Relaxed crystal structures

Y5Ge4 (Pnma), relaxed in PBEsol:
{"group": "Pnma", "cell": {"a": 7.552, "b": 14.55, "c": 7.645}, "sites": [["Y", "4c", 0.2088, 0.25, 0.0008], ["Y", "8d", 0.0227, 0.1002, 0.6779], ["Y", "8d", 0.1257, 0.6179, 0.8383], ["Ge", "4c", 0.0782, 0.25, 0.3839], ["Ge", "4c", 0.3277, 0.25, 0.637], ["Ge", "8d", 0.2154, 0.0436, 0.034]]}

YGe2 (Cmmm), relaxed in r2SCAN:
{"group": "Cmmm", "cell": {"a": 4.058, "b": 31.91, "c": 3.956}, "sites": [["Y", "4i", 0, 0.4298, 0], ["Y", "4j", 0, 0.3125, 0.5], ["Ge", "2a", 0, 0, 0], ["Ge", "2c", 0.5, 0, 0.5], ["Ge", "4i", 0, 0.1479, 0], ["Ge", "4i", 0, 0.2271, 0], ["Ge", "4j", 0, 0.0995, 0.5]]}
